Relaxed structures from a DFT study of an O vacancy holding one H in amorphous In-Ga oxide (In:Ga = 1:5)

They can include metastable forms and reference structures, such as a clean host or a free molecule. Learned potentials proposed many of the starting structures, and made any amorphous part.

A periodic cell (Ga60HIn12O107, charge +1), relaxed in HSE06:
180
Lattice="13.0556 0 0 0 13.0556 0 0 0 13.0556" pbc="T T T"
Ga 9.617 10.112 0.044
O 11.603 5.212 0.126
In 7.775 7.823 0.151
Ga 11.32 7.179 0.303
O 11.327 9.374 0.33
O 9.272 11.881 0.273
Ga 0.312 4.751 0.438
O 8.148 1.499 0.463
O 9.528 6.721 0.549
Ga 4.436 9.264 0.719
O 0.108 2.915 0.841
In 1.949 7.648 0.767
O 5.684 3.253 0.999
O 1.957 5.503 1.044
O 7.179 5.759 0.983
O 4.343 0.583 1.068
Ga 3.994 2.403 1.12
Ga 5.527 5.081 1.138
O 3.75 10.879 1.329
O 8.459 9.409 1.371
O 6.431 12.114 1.415
O 9.547 3.884 1.577
O 10.255 0.787 1.842
Ga 8.774 5.538 1.782
Ga 1.656 10.997 1.76
O 12.58 11.243 1.756
O 3.761 8.075 1.934
O 1.128 9.183 2.038
O 11.642 7.558 2.147
Ga 12.264 9.383 2.076
O 2.666 3.112 2.182
In 8.445 12.036 2.223
Ga 4.72 12.192 2.219
O 0.281 0.585 2.303
In 8.675 2.175 2.403
Ga 0.748 2.371 2.517
O 4.52 5.529 2.59
Ga 11.618 12.749 2.601
H 11.442 3.207 2.847
Ga 2.687 5.025 2.757
O 6.59 7.808 2.75
Ga 7.84 9.043 3.119
Ga 4.907 7.292 3.166
O 10.266 11.471 3.179
O 2.098 11.815 3.329
O 7.908 0.621 3.517
O 11.989 2.716 3.471
O 9.246 5.998 3.482
O 1.537 6.702 3.608
Ga 10.587 7.298 3.618
O 7.555 10.77 3.635
O 7.593 3.672 3.698
Ga 0.135 5.483 3.811
O 9.497 8.744 3.946
O 12.24 9.426 3.987
O 4.751 11.867 3.989
Ga 0.967 0.084 4.066
O 1.502 1.889 4.203
O 4.765 2.123 4.193
O 2.905 4.472 4.542
In 1.12 8.546 4.451
Ga 10.585 10.181 4.452
O 12.208 12.862 4.481
Ga 3.109 2.626 4.708
Ga 6.149 3.103 4.769
Ga 8.637 4.814 4.768
O 11.767 6.507 4.771
Ga 6.19 11.009 4.824
O 4.189 7.147 4.886
Ga 3.179 11.456 4.982
O 2.811 9.612 5.116
Ga 11.799 3.369 5.196
O 5.913 9.292 5.17
Ga 7.952 0.472 5.313
O 9.959 3.643 5.324
O 0.152 4.393 5.623
O 5.554 4.634 5.63
O 1.897 12.638 5.67
Ga 3.862 5.527 5.776
Ga 4.339 8.752 5.813
O 9.644 0.65 6.031
O 7.41 2.171 5.989
O 6.92 12.204 6.031
Ga 11.246 12.746 6.026
O 10.59 11.013 6.103
O 8.121 5.625 6.297
O 0.362 8.157 6.437
Ga 11.791 7.309 6.462
O 10.275 8.403 6.511
O 2.712 2.686 6.611
O 4.269 11.532 6.585
O 11.556 2.27 6.673
Ga 9.645 2.41 6.705
Ga 1.351 3.954 6.93
O 2.379 5.435 7.051
Ga 6.433 5.444 7.126
O 5.137 1.292 7.287
Ga 1.295 12.363 7.35
Ga 5.707 12.601 7.419
O 12.591 12.946 7.366
O 4.702 6.262 7.469
O 4.473 8.981 7.645
In 9.056 7.044 7.749
Ga 10.317 9.977 7.655
Ga 6.964 2.133 7.842
O 11.094 6.263 7.788
Ga 3.48 1.674 7.938
O 1.867 10.725 7.866
Ga 12.498 1.671 8.112
O 6.24 3.835 8.173
O 7.006 6.911 8.221
Ga 3.721 10.608 8.227
O 8.857 2.624 8.323
In 0.817 8.986 8.296
O 0.564 3.134 8.448
O 7.257 0.397 8.456
O 2.019 0.615 8.497
Ga 3.171 6.171 8.554
O 11.891 9.678 8.598
Ga 5.628 7.994 8.711
O 9.137 9.027 8.75
O 10.013 11.818 8.735
O 2.31 7.709 8.931
O 5.031 11.791 8.947
O 11.422 1.088 9.446
O 9.235 5.769 9.511
O 4.139 2.296 9.586
Ga 5.093 3.904 9.598
Ga 11.158 5.857 9.607
Ga 8.554 12.719 9.554
O 0.074 5.784 9.701
Ga 11.52 12.222 9.745
O 3.553 4.867 9.815
O 6.399 9.277 9.838
O 11.341 4.023 10.135
O 3.389 10.1 10.077
In 9.978 2.486 10.187
Ga 0.153 3.906 10.183
O 4.572 7.388 10.161
Ga 8.207 9.556 10.194
O 0.236 12.123 10.222
Ga 1.315 0.51 10.285
Ga 5.865 10.987 10.343
Ga 11.682 9.12 10.378
O 7.692 11.356 10.42
O 0.499 8.809 10.477
Ga 2.945 8.354 10.62
Ga 7.966 5.294 10.698
O 6.426 4.107 10.847
O 11.325 7.363 10.885
O 9.099 0.765 10.953
O 0.512 2.013 10.989
Ga 0.392 6.993 11.076
O 11.169 10.769 11.074
O 2.868 0.154 11.193
Ga 4.035 1.542 11.259
O 7.231 6.789 11.39
O 2.235 6.88 11.575
O 5.807 1.187 11.734
O 8.814 3.969 11.746
Ga 5.463 7.07 11.707
O 0.944 4.466 11.77
O 8.863 9.074 11.8
In 3.051 11.19 11.837
In 2.95 4.89 11.889
O 5.147 11.481 11.953
O 10.798 2.368 12.347
In 7.021 2.804 12.404
O 3.505 2.869 12.406
Ga 12.566 1.77 12.544
O 3.063 9.085 12.491
O 11.743 0.129 12.596
In 12.489 11.28 12.622
O 4.659 5.754 12.7
Ga 9.829 0.608 12.899
Ga 10.277 4.006 12.928
O 0.078 7.212 12.927
O 5.806 8.511 12.851
O 1.426 11.423 13.027
Ga 5.817 12.897 12.965

A periodic cell (Ga60HIn12O107, charge +1), relaxed in r2SCAN:
180
Lattice="13.0556 0 0 0 13.0556 0 0 0 13.0556" pbc="T T T"
O 11.488 5.154 0.038
Ga 11.272 7.129 0.082
In 7.82 7.814 0.153
O 9.374 11.792 0.271
Ga 0.265 4.856 0.373
O 11.334 9.109 0.382
O 9.568 6.758 0.715
Ga 4.503 9.239 0.738
In 2.027 7.594 0.801
O 4.57 0.586 0.948
O 0.012 3.039 0.895
O 5.81 3.288 0.941
O 7.207 5.83 0.958
Ga 4.171 2.358 1.069
Ga 5.595 5.101 1.125
O 2.033 5.412 1.066
O 8.505 9.434 1.295
O 3.826 10.876 1.322
O 9.223 3.737 1.383
O 6.562 12.04 1.372
O 12.544 11.255 1.602
Ga 1.819 10.97 1.712
O 10.166 0.718 1.769
Ga 8.759 5.469 1.789
O 1.148 9.21 1.92
O 3.797 8.079 1.974
Ga 12.296 9.436 1.996
Ga 4.87 12.222 2.101
O 11.795 7.361 2.217
In 8.499 12.111 2.213
O 0.016 0.762 2.303
O 3.09 3.042 2.339
Ga 11.581 12.667 2.53
Ga 2.916 4.865 2.615
O 4.664 5.553 2.635
H 12.681 7.06 2.55
Ga 0.014 2.6 2.745
O 6.642 7.836 2.739
In 9.332 2.297 2.922
Ga 7.919 9.076 3.022
O 10.279 11.407 3.148
Ga 4.971 7.345 3.223
O 2.056 11.92 3.244
O 1.173 6.806 3.434
O 9.299 5.869 3.485
O 8.09 0.722 3.575
O 11.341 2.788 3.627
Ga 10.597 7.185 3.677
O 7.642 10.771 3.659
O 7.628 3.675 3.811
Ga 0.314 5.23 3.936
O 9.559 8.678 3.855
O 12.247 9.416 3.894
O 4.77 11.887 3.894
Ga 0.903 0.193 3.97
O 1.302 2.032 4.133
O 4.75 2.071 4.336
Ga 10.595 10.133 4.442
O 12.188 12.78 4.438
Ga 3.034 2.659 4.45
O 2.76 4.576 4.465
In 1.073 8.566 4.502
Ga 6.188 10.987 4.734
Ga 6.141 3.082 4.817
O 11.739 6.368 4.833
Ga 8.54 4.888 4.865
O 4.059 7.187 4.866
Ga 3.171 11.545 4.88
O 5.792 9.283 5.056
O 2.743 9.694 5.069
Ga 11.598 3.512 5.301
Ga 7.946 0.463 5.355
O 5.495 4.655 5.631
O 1.915 12.752 5.577
O 9.801 3.809 5.67
O 0.098 4.382 5.689
Ga 3.817 5.544 5.743
Ga 4.242 8.808 5.802
O 6.872 12.179 5.987
Ga 11.24 12.719 5.996
O 9.64 0.639 6.113
O 7.383 2.144 6.063
O 10.619 10.969 6.088
O 7.964 5.86 6.266
O 2.695 2.698 6.505
Ga 11.789 7.264 6.483
O 0.347 8.159 6.472
O 10.295 8.391 6.471
O 4.187 11.546 6.551
O 11.508 2.354 6.753
Ga 9.609 2.379 6.861
Ga 1.377 3.942 6.923
O 2.351 5.476 7.018
Ga 6.356 5.465 7.166
Ga 1.302 12.371 7.238
O 12.618 12.975 7.25
O 5.101 1.27 7.351
Ga 5.643 12.567 7.358
O 4.662 6.337 7.468
O 4.433 9.001 7.638
Ga 10.337 9.958 7.673
O 11.082 6.25 7.822
In 9.027 7.053 7.757
Ga 3.402 1.706 7.886
Ga 6.876 2.083 7.89
O 1.81 10.745 7.877
Ga 12.62 1.666 8.018
O 6.181 3.82 8.156
Ga 3.672 10.62 8.243
O 7.257 0.318 8.413
O 6.967 6.8 8.418
In 0.766 8.994 8.368
O 1.897 0.646 8.458
O 8.772 2.566 8.466
O 0.626 3.165 8.456
Ga 3.119 6.21 8.55
O 9.022 9.03 8.647
Ga 5.578 7.967 8.709
O 11.812 9.44 8.699
O 10.105 11.726 8.685
O 5.027 11.766 8.913
O 2.268 7.74 9.001
O 11.548 1.182 9.373
Ga 8.576 12.575 9.395
O 4 2.344 9.549
O 9.257 5.796 9.523
Ga 5.016 3.911 9.576
Ga 11.163 5.827 9.636
O 0.069 5.819 9.708
O 3.485 4.901 9.8
O 6.361 9.254 9.835
Ga 11.286 12.439 9.997
O 3.379 10.14 10.105
In 10.035 2.429 10.185
Ga 0.175 3.884 10.184
O 11.366 4.018 10.171
O 4.54 7.392 10.184
Ga 8.178 9.464 10.18
Ga 1.245 0.497 10.289
Ga 5.898 10.998 10.311
O 7.74 11.298 10.387
O 0.072 12.149 10.363
Ga 11.663 9.088 10.522
Ga 7.892 5.294 10.587
O 0.478 8.804 10.642
Ga 2.964 8.401 10.686
O 9.607 0.351 10.755
O 6.336 4.191 10.823
O 2.856 0.141 11.094
O 0.523 2.031 11.052
Ga 0.461 6.945 11.123
O 11.321 7.309 11.08
Ga 4.021 1.528 11.219
O 11.104 10.701 11.266
O 7.26 6.791 11.388
O 5.798 1.257 11.556
O 8.778 3.895 11.595
O 2.278 6.899 11.649
Ga 5.491 7.071 11.699
O 8.95 8.977 11.734
O 0.965 4.494 11.751
In 2.987 4.863 11.911
In 3.253 11.274 11.906
O 5.336 11.588 11.941
O 10.721 2.296 12.324
In 7.039 2.816 12.347
O 3.525 2.854 12.414
O 3.111 9.121 12.522
In 12.687 11.382 12.487
O 11.792 0.157 12.624
Ga 12.565 1.818 12.621
O 4.655 5.803 12.742
Ga 9.834 0.486 12.837
O 5.852 8.529 12.826
Ga 10.182 3.943 12.868
Ga 6.291 13.022 12.862
O 7.953 1.046 13.011
O 0.127 6.93 13.039
Ga 9.739 10.068 12.996
O 1.579 11.559 13.042

A periodic cell (Ga60HIn12O107, charge +1), relaxed in HSE06:
180
Lattice="13.0556 0 0 0 13.0556 0 0 0 13.0556" pbc="T T T"
O 11.505 5.136 0.035
O 1.595 11.547 -0.001
Ga 11.276 7.112 0.075
In 7.834 7.804 0.134
O 9.382 11.777 0.299
Ga 0.277 4.842 0.37
O 11.319 9.067 0.391
O 9.567 6.709 0.664
Ga 4.507 9.219 0.718
In 2.015 7.59 0.775
O 0.02 3.027 0.892
O 5.83 3.285 0.904
O 4.596 0.574 0.964
Ga 4.195 2.346 1.048
O 7.194 5.881 1.027
Ga 5.608 5.092 1.094
O 2.022 5.415 1.077
O 8.519 9.383 1.305
O 3.86 10.846 1.346
O 9.234 3.747 1.401
O 6.575 12.037 1.365
O 12.452 11.245 1.574
Ga 1.905 10.929 1.701
O 10.154 0.722 1.766
Ga 8.762 5.474 1.793
O 3.777 8.048 1.927
O 1.143 9.216 1.858
Ga 12.306 9.428 1.982
Ga 4.896 12.204 2.11
O 11.794 7.358 2.241
In 8.495 12.127 2.226
O -0.001 0.749 2.303
O 3.123 3.02 2.322
Ga 11.563 12.66 2.531
Ga 2.93 4.827 2.588
O 4.661 5.534 2.597
H 12.675 7.073 2.596
Ga 0.014 2.585 2.741
O 6.58 7.908 2.776
In 9.345 2.302 2.922
Ga 7.916 9.081 3.032
Ga 4.939 7.315 3.186
O 10.248 11.446 3.2
O 2.052 11.888 3.235
O 9.28 5.897 3.487
O 1.128 6.843 3.479
O 8.105 0.741 3.58
O 11.345 2.794 3.625
O 7.619 10.779 3.641
Ga 10.593 7.194 3.694
O 7.636 3.681 3.821
Ga 0.904 0.172 3.948
Ga 0.342 5.225 3.931
O 9.562 8.694 3.87
O 12.257 9.436 3.885
O 4.771 11.861 3.898
O 1.324 2.009 4.098
O 4.755 2.084 4.358
O 2.771 4.574 4.443
Ga 10.604 10.144 4.446
O 12.192 12.777 4.434
Ga 3.037 2.653 4.451
In 1.046 8.574 4.559
Ga 6.148 3.094 4.819
O 4.078 7.189 4.849
Ga 6.199 10.99 4.755
Ga 8.541 4.903 4.866
O 11.705 6.368 4.864
Ga 3.168 11.529 4.88
O 2.753 9.674 5.066
O 5.848 9.312 5.191
Ga 11.593 3.53 5.295
Ga 7.956 0.478 5.357
O 5.501 4.665 5.625
O 1.902 12.726 5.559
O 9.796 3.81 5.657
O 0.105 4.375 5.68
Ga 3.823 5.546 5.728
Ga 4.262 8.799 5.801
O 6.868 12.209 5.984
Ga 11.245 12.717 5.988
O 9.649 0.645 6.114
O 7.39 2.15 6.068
O 10.644 10.965 6.102
O 7.974 5.856 6.279
O 2.683 2.686 6.501
Ga 11.766 7.267 6.5
O 0.321 8.166 6.502
O 10.281 8.396 6.497
O 4.172 11.565 6.558
O 11.497 2.386 6.755
Ga 9.606 2.39 6.855
Ga 1.375 3.938 6.921
O 2.365 5.456 7.011
Ga 6.355 5.481 7.158
Ga 1.299 12.382 7.228
O 12.624 13.006 7.234
O 5.105 1.274 7.374
O 4.658 6.339 7.443
Ga 5.64 12.573 7.36
O 4.397 8.992 7.644
Ga 10.346 9.956 7.688
O 11.065 6.269 7.847
In 9.015 7.065 7.772
Ga 3.402 1.709 7.882
Ga 6.885 2.088 7.889
O 1.793 10.749 7.858
Ga 12.594 1.682 8.012
O 6.186 3.827 8.145
Ga 3.659 10.624 8.228
O 7.261 0.326 8.422
O 6.953 6.837 8.389
In 0.768 9.005 8.382
O 1.915 0.635 8.456
O 8.784 2.559 8.47
O 0.62 3.161 8.453
Ga 3.13 6.215 8.531
Ga 5.58 8.002 8.708
O 9.026 9.039 8.662
O 11.819 9.446 8.719
O 10.11 11.724 8.707
O 5.03 11.75 8.903
O 2.248 7.718 9.004
O 11.543 1.18 9.372
Ga 8.584 12.584 9.395
O 3.989 2.362 9.545
O 9.243 5.798 9.53
Ga 5.028 3.912 9.564
Ga 11.151 5.832 9.649
O 0.057 5.806 9.726
O 3.52 4.926 9.797
O 6.367 9.273 9.84
Ga 11.288 12.44 10.015
O 3.329 10.146 10.08
In 10.045 2.425 10.188
Ga 0.165 3.885 10.184
O 11.358 4.017 10.167
O 4.544 7.42 10.18
Ga 8.182 9.487 10.184
Ga 1.239 0.511 10.277
Ga 5.906 11.016 10.308
O 7.738 11.315 10.385
O 0.071 12.168 10.377
Ga 11.678 9.091 10.539
Ga 7.903 5.274 10.604
O 0.487 8.789 10.638
Ga 2.956 8.401 10.673
O 9.614 0.353 10.757
O 6.359 4.154 10.802
O 0.508 2.036 11.044
O 2.841 0.153 11.097
Ga 0.465 6.939 11.12
O 11.321 7.312 11.078
Ga 4.012 1.534 11.205
O 11.14 10.698 11.294
O 7.253 6.759 11.401
O 5.779 1.243 11.555
O 8.776 3.887 11.614
O 0.983 4.482 11.748
O 2.284 6.901 11.658
Ga 5.49 7.072 11.687
O 8.939 8.998 11.74
In 2.993 4.862 11.891
In 3.231 11.272 11.863
O 5.311 11.585 11.931
O 10.712 2.302 12.325
In 7.04 2.783 12.316
O 3.534 2.856 12.407
O 3.123 9.136 12.499
In 12.699 11.42 12.511
O 11.783 0.174 12.612
Ga 12.551 1.83 12.612
O 4.67 5.776 12.708
Ga 9.826 0.471 12.84
O 5.86 8.506 12.827
Ga 10.182 3.944 12.881
Ga 6.272 13.012 12.862
O 7.942 1.025 12.98
O 0.128 6.917 13.028
Ga 9.747 10.052 13.023

A periodic cell (Ga60HIn12O107, charge +1), relaxed in r2SCAN:
180
Lattice="13.0556 0 0 0 13.0556 0 0 0 13.0556" pbc="T T T"
In 7.897 7.621 0.167
O 11.454 9.714 0.219
Ga 9.647 10.09 0.153
O 9.092 11.832 0.213
Ga 0.369 4.446 0.414
O 11.634 4.845 0.363
O 9.453 6.206 0.44
Ga 11.227 6.691 0.411
In 1.643 7.6 0.419
O 0.203 2.642 0.816
Ga 4.453 9.217 0.848
O 7.056 5.522 0.882
O 5.443 3.236 1.134
O 4.011 10.979 1.09
Ga 3.722 2.438 1.218
Ga 5.342 5.066 1.203
O 1.651 5.587 1.201
O 3.531 0.654 1.409
O 8.661 9.115 1.392
O 9.229 3.58 1.515
O 6.375 12.714 1.458
Ga 1.243 11.856 1.709
O 10.466 0.747 1.776
O 1.032 8.976 1.834
Ga 8.481 5.223 1.982
O 11.507 7.534 1.99
Ga 12.23 9.341 1.973
O 12.594 11.194 2.014
Ga 4.659 12.438 2.063
In 8.4 12.439 2.168
O 2.422 3.319 2.277
O 0.402 0.448 2.359
O 3.859 8.396 2.389
Ga 0.704 2.304 2.618
O 4.379 5.682 2.619
Ga 11.582 12.595 2.656
O 6.745 7.59 2.751
Ga 2.558 5.183 2.887
In 9.962 2.327 3.012
Ga 7.793 9.042 3.046
O 10.094 11.517 3.094
O 7.423 10.842 3.242
Ga 5.072 7.302 3.305
O 9.406 5.975 3.401
O 1.984 11.628 3.401
O 8.341 1.004 3.543
O 12.089 2.946 3.466
O 7.432 4.208 3.628
Ga 10.681 7.423 3.635
In 2.105 8.77 3.551
O 1.619 6.703 3.805
O 4.706 11.943 3.85
O 11.856 9.17 3.85
O 9.289 8.663 4.026
O 4.81 2.231 4.14
Ga 0.961 0.022 4.258
O 1.582 1.805 4.251
Ga 10.352 10.15 4.261
O 12.167 12.859 4.538
Ga 6.198 3.26 4.643
O 2.931 4.514 4.619
Ga 6.212 11.12 4.577
Ga 3.158 2.658 4.737
Ga 8.639 5.014 4.772
O 9.885 3.554 4.93
O 11.657 6.481 4.945
O 4.306 7.213 5
O 6.021 9.379 5.004
Ga 3.258 11.509 4.976
Ga 11.829 3.73 5.12
Ga 0.503 6.368 5.211
O 2.965 9.648 5.168
Ga 8.085 0.602 5.287
O 0.332 4.548 5.645
O 5.549 4.653 5.711
Ga 3.914 5.575 5.833
O 6.96 12.309 5.802
O 1.941 12.586 5.771
O 7.458 2.298 5.921
Ga 4.536 8.864 5.87
O 10.289 10.949 5.901
O 9.8 0.773 6.054
Ga 11.185 12.543 6.087
O 8.168 5.495 6.431
O 0.353 7.735 6.472
O 9.887 8.347 6.521
O 4.379 11.491 6.534
H 0.366 1.307 6.614
Ga 9.653 2.575 6.645
Ga 11.556 7.536 6.638
O 2.844 2.751 6.663
O 11.438 3.023 6.82
Ga 1.491 3.989 7.001
O 2.333 5.607 7.013
Ga 6.432 5.385 7.213
O 5.167 1.287 7.281
Ga 5.777 12.589 7.299
O 12.453 12.129 7.433
Ga 1.242 12.274 7.426
Ga 10.132 9.972 7.501
O 4.707 6.256 7.561
O 10.98 6.173 7.719
O 4.624 9.034 7.699
Ga 12.598 1.915 7.772
Ga 6.965 2.137 7.776
In 8.992 6.947 7.874
O 1.964 10.652 7.907
Ga 3.508 1.626 7.983
O 11.816 9.232 8.076
In 0.842 8.927 8.198
O 7.332 0.349 8.266
O 8.821 2.637 8.271
O 6.241 3.804 8.261
O 6.983 6.871 8.295
Ga 3.786 10.632 8.291
O 9.973 11.752 8.339
O 2.098 0.5 8.519
O 0.732 3.207 8.493
Ga 3.146 6.227 8.579
Ga 5.635 7.956 8.82
O 2.415 7.836 8.949
O 5.126 11.807 8.887
O 11.524 1.091 8.995
O 9.395 8.962 9.006
Ga 11.632 12.21 9.239
Ga 8.626 12.607 9.307
O 9.156 5.546 9.506
Ga 11.11 5.694 9.493
O 0.084 5.719 9.584
O 4.093 2.264 9.653
Ga 5.061 3.853 9.658
O 3.49 4.845 9.754
Ga 11.324 8.984 9.938
O 6.469 9.233 9.905
In 10.062 2.383 10.024
Ga 0.183 3.865 10.166
O 11.369 3.948 10.155
O 3.571 10.18 10.245
O 0.247 12.11 10.155
Ga 1.357 0.483 10.28
O 4.573 7.368 10.271
O 0.252 8.873 10.306
Ga 8.264 9.534 10.311
Ga 5.918 10.979 10.296
O 7.778 11.342 10.314
O 11.125 10.741 10.527
O 11.205 7.247 10.572
O 9.418 0.526 10.654
Ga 7.898 5.186 10.745
Ga 3.013 8.424 10.681
Ga 0.16 7.058 10.865
O 0.452 1.943 10.963
O 6.264 4.183 10.998
O 2.888 0.139 11.248
Ga 3.983 1.576 11.392
O 7.23 6.762 11.387
O 2.055 6.935 11.459
O 8.729 3.815 11.741
O 0.943 4.439 11.749
In 2.922 4.928 11.781
Ga 5.479 7.042 11.821
O 5.713 1.354 11.888
O 8.938 9.015 11.883
O 5.501 11.64 11.928
In 12.574 11.105 12.032
In 3.306 11.305 12.12
O 10.755 2.234 12.293
Ga 12.514 1.594 12.51
O 3.332 2.929 12.467
Ga 9.845 0.426 12.601
O 3.102 8.983 12.59
O 11.747 12.976 12.552
In 6.963 2.896 12.662
O 12.813 7.162 12.687
Ga 6.573 12.973 12.709
O 4.461 5.852 12.803
O 8.064 1.098 13
Ga 10.142 3.854 12.974
O 5.845 8.394 13.05
O 1.375 11.5 12.974

A periodic cell (Ga60HIn12O107, charge +1), relaxed in HSE06:
180
Lattice="13.0556 0 0 0 13.0556 0 0 0 13.0556" pbc="T T T"
O 5.83 8.392 0.003
In 7.884 7.638 0.174
O 11.449 9.745 0.238
Ga 9.638 10.094 0.167
O 9.099 11.841 0.232
O 11.631 4.857 0.318
Ga 0.366 4.455 0.4
Ga 11.229 6.697 0.419
In 1.623 7.601 0.411
O 9.453 6.247 0.466
O 0.183 2.658 0.812
Ga 4.435 9.219 0.842
O 7.058 5.59 0.937
O 5.458 3.255 1.106
O 4.018 10.986 1.062
Ga 3.737 2.452 1.206
Ga 5.356 5.08 1.194
O 1.624 5.601 1.209
O 3.571 0.673 1.401
O 8.636 9.131 1.395
O 9.272 3.611 1.547
O 6.385 12.689 1.454
Ga 1.238 11.87 1.706
O 10.469 0.758 1.793
O 1.034 8.955 1.849
Ga 8.516 5.256 1.972
O 11.508 7.542 1.994
Ga 12.238 9.348 1.981
O 12.603 11.202 2.031
Ga 4.663 12.434 2.057
In 8.402 12.428 2.18
O 0.401 0.459 2.345
O 2.42 3.325 2.253
O 3.864 8.405 2.391
Ga 0.705 2.307 2.605
O 4.369 5.693 2.597
Ga 11.584 12.602 2.659
O 6.734 7.62 2.791
Ga 2.557 5.177 2.878
In 9.953 2.325 3.018
Ga 7.794 9.053 3.06
O 10.1 11.526 3.101
Ga 5.066 7.301 3.303
O 7.434 10.851 3.271
O 9.405 5.983 3.421
O 2.004 11.678 3.382
O 8.351 0.989 3.548
O 12.093 2.934 3.463
In 2.119 8.726 3.548
O 7.442 4.186 3.65
Ga 10.68 7.434 3.637
O 1.613 6.688 3.817
O 11.852 9.179 3.845
O 4.709 11.931 3.84
O 9.297 8.674 4.024
Ga 0.97 0.033 4.248
O 1.589 1.812 4.235
O 4.81 2.237 4.161
Ga 10.356 10.157 4.261
O 12.177 12.868 4.536
O 2.935 4.512 4.611
Ga 6.208 11.123 4.588
Ga 3.158 2.66 4.743
Ga 6.2 3.261 4.654
Ga 8.644 5.002 4.776
O 9.897 3.542 4.938
O 11.655 6.515 4.953
O 4.295 7.218 4.995
O 6.021 9.395 5.04
Ga 3.255 11.508 4.962
Ga 11.846 3.683 5.121
O 2.963 9.647 5.139
Ga 0.481 6.367 5.21
Ga 8.083 0.595 5.288
O 0.318 4.55 5.657
O 5.547 4.655 5.713
Ga 3.917 5.577 5.826
O 6.948 12.318 5.807
O 1.935 12.575 5.762
O 7.459 2.283 5.927
Ga 4.527 8.869 5.867
O 10.306 10.944 5.905
O 9.799 0.753 6.053
Ga 11.197 12.536 6.077
O 8.166 5.495 6.43
O 0.351 7.715 6.489
O 9.879 8.345 6.535
O 4.364 11.491 6.532
H 0.397 1.293 6.619
Ga 9.663 2.551 6.638
O 2.827 2.737 6.662
Ga 11.55 7.539 6.65
O 11.452 2.974 6.806
Ga 1.489 3.987 7.002
O 2.354 5.585 7.02
Ga 6.435 5.385 7.21
O 5.16 1.278 7.304
Ga 5.764 12.585 7.299
O 12.459 12.13 7.429
Ga 1.248 12.266 7.417
Ga 10.136 9.966 7.503
O 4.717 6.26 7.55
O 10.967 6.181 7.732
O 4.608 9.027 7.698
Ga 12.62 1.899 7.777
Ga 6.972 2.128 7.775
In 8.985 6.941 7.873
O 1.958 10.642 7.9
Ga 3.5 1.624 7.987
O 11.822 9.226 8.063
In 0.849 8.913 8.19
O 7.328 0.345 8.273
O 8.839 2.619 8.264
O 6.245 3.795 8.252
O 6.983 6.882 8.28
Ga 3.778 10.62 8.293
O 9.979 11.74 8.347
O 2.092 0.492 8.522
O 0.728 3.209 8.494
Ga 3.168 6.227 8.571
Ga 5.642 7.968 8.817
O 2.412 7.817 8.949
O 5.129 11.78 8.877
O 11.543 1.072 8.99
O 9.406 8.963 9.013
Ga 11.643 12.189 9.233
Ga 8.63 12.604 9.298
O 9.146 5.554 9.519
Ga 11.094 5.693 9.502
O 0.059 5.705 9.601
O 4.078 2.273 9.653
Ga 5.072 3.845 9.651
O 3.526 4.863 9.759
Ga 11.338 8.975 9.924
O 6.482 9.244 9.895
In 10.094 2.352 9.993
O 11.356 3.933 10.141
Ga 0.171 3.862 10.169
O 3.533 10.177 10.248
O 0.24 12.113 10.17
Ga 1.348 0.481 10.282
O 4.579 7.394 10.272
O 0.256 8.845 10.272
Ga 8.276 9.535 10.31
Ga 5.94 10.987 10.288
O 7.791 11.342 10.309
O 11.152 10.727 10.523
O 9.422 0.528 10.641
O 11.202 7.249 10.569
Ga 3.001 8.417 10.678
Ga 7.904 5.192 10.768
Ga 0.153 7.052 10.86
O 0.437 1.936 10.966
O 6.282 4.162 10.98
O 2.875 0.142 11.254
Ga 3.969 1.578 11.389
O 7.221 6.757 11.409
O 2.049 6.928 11.462
O 0.96 4.424 11.743
O 8.705 3.847 11.802
In 2.928 4.93 11.767
Ga 5.473 7.053 11.822
O 5.692 1.344 11.888
O 8.92 9.032 11.896
O 5.495 11.644 11.907
In 12.556 11.128 12.048
In 3.295 11.303 12.105
O 10.74 2.23 12.286
Ga 12.499 1.601 12.512
O 3.34 2.939 12.46
Ga 9.828 0.425 12.589
In 6.946 2.876 12.628
O 3.085 8.969 12.593
O 11.733 12.987 12.557
O 12.804 7.179 12.679
Ga 6.554 12.969 12.711
O 4.473 5.835 12.783
O 8.046 1.094 12.967
Ga 10.143 3.84 12.984
O 1.368 11.493 12.975
